Relaxed crystal structures

CdSc2HfO6 (R3), relaxed in r2SCAN:
{"group": "R3", "cell": {"a": 5.432, "c": 14.424}, "sites": [["Cd", "3a", 0, 0, 0.288], ["Hf", "3a", 0, 0, 0.0162], ["Sc", "3a", 0, 0, 0.5113], ["Sc", "3a", 0, 0, 0.8059], ["O", "9b", 0.0251, 0.3431, 0.0835], ["O", "9b", 0.6364, 0.9288, 0.5786]]}
